Relaxed crystal structures

Ho2TaPt9 (P4/mmm), relaxed in r2SCAN:
{"group": "P4/mmm", "cell": {"a": 4.04, "c": 12.126}, "sites": [["Ho", "2g", 0, 0, 0.3336], ["Ta", "1a", 0, 0, 0], ["Pt", "1c", 0.5, 0.5, 0], ["Pt", "2e", 0, 0.5, 0.5], ["Pt", "2h", 0.5, 0.5, 0.3275], ["Pt", "4i", 0, 0.5, 0.1551]]}

Ca3CePt4 (I4/mmm), relaxed in r2SCAN:
{"group": "I4/mmm", "cell": {"a": 4.956, "c": 13.979}, "sites": [["Ca", "2a", 0, 0, 0], ["Ca", "4e", 0, 0, 0.2465], ["Ce", "2b", 0, 0, 0.5], ["Pt", "8g", 0, 0.5, 0.1222]]}

Ca3CePt4 (Pm), relaxed in r2SCAN:
{"group": "Pm", "cell": {"a": 7.876, "b": 4.355, "c": 5.735, "beta": 110.25}, "sites": [["Ce", "1a", 0.069, 0, 0.276], ["Ca", "1a", 0.5669, 0, 0.2737], ["Ca", "1b", 0.9207, 0.5, 0.7055], ["Ca", "1b", 0.4324, 0.5, 0.7173], ["Pt", "1a", 0.2028, 0, 0.8188], ["Pt", "1a", 0.7103, 0, 0.838], ["Pt", "1b", 0.8018, 0.5, 0.1593], ["Pt", "1b", 0.2755, 0.5, 0.1517]]}

La2Pt6Al (P-3m1), relaxed in r2SCAN:
{"group": "P-3m1", "cell": {"a": 5.727, "c": 6.023}, "sites": [["La", "2d", "1/3", "2/3", 0.166], ["Pt", "6i", 0.1709, 0.8291, 0.6916], ["Al", "1a", 0, 0, 0]]}

La2Pt6Al (R-3m), relaxed in r2SCAN:
{"group": "R-3m", "cell": {"a": 5.533, "c": 38.861}, "sites": [["La", "6c", 0, 0, 0.0491], ["La", "6c", 0, 0, 0.1466], ["Pt", "3b", 0, 0, 0.5], ["Al", "6c", 0, 0, 0.2783], ["Pt", "6c", 0, 0, 0.3882], ["Pt", "9e", 0.5, 0, 0], ["Pt", "18h", 0.5021, 0.4979, 0.1092]]}

Pt3Be2Zn (P4/mmm), relaxed in r2SCAN:
{"group": "P4/mmm", "cell": {"a": 2.784, "c": 9.532}, "sites": [["Pt", "1a", 0, 0, 0], ["Pt", "2g", 0, 0, 0.3041], ["Be", "2h", 0.5, 0.5, 0.1568], ["Zn", "1d", 0.5, 0.5, 0.5]]}

La3Pt4Al4 (Immm), relaxed in r2SCAN:
{"group": "Immm", "cell": {"a": 4.218, "b": 7.406, "c": 14.451}, "sites": [["La", "2a", 0, 0, 0], ["La", "4j", 0.5, 0, 0.3829], ["Pt", "4h", 0, 0.2189, 0.5], ["Pt", "4i", 0, 0, 0.2208], ["Al", "8l", 0, 0.307, 0.3189]]}

SrSc2Pt3 (Pnma), relaxed in r2SCAN:
{"group": "Pnma", "cell": {"a": 6.869, "b": 4.404, "c": 16.485}, "sites": [["Sr", "4c", 0.208, 0.25, 0.3811], ["Sc", "4c", 0.1949, 0.25, 0.0414], ["Sc", "4c", 0.1398, 0.25, 0.7173], ["Pt", "4c", 0.105, 0.25, 0.2097], ["Pt", "4c", 0.058, 0.25, 0.5552], ["Pt", "4c", -0.0288, 0.25, 0.8918]]}
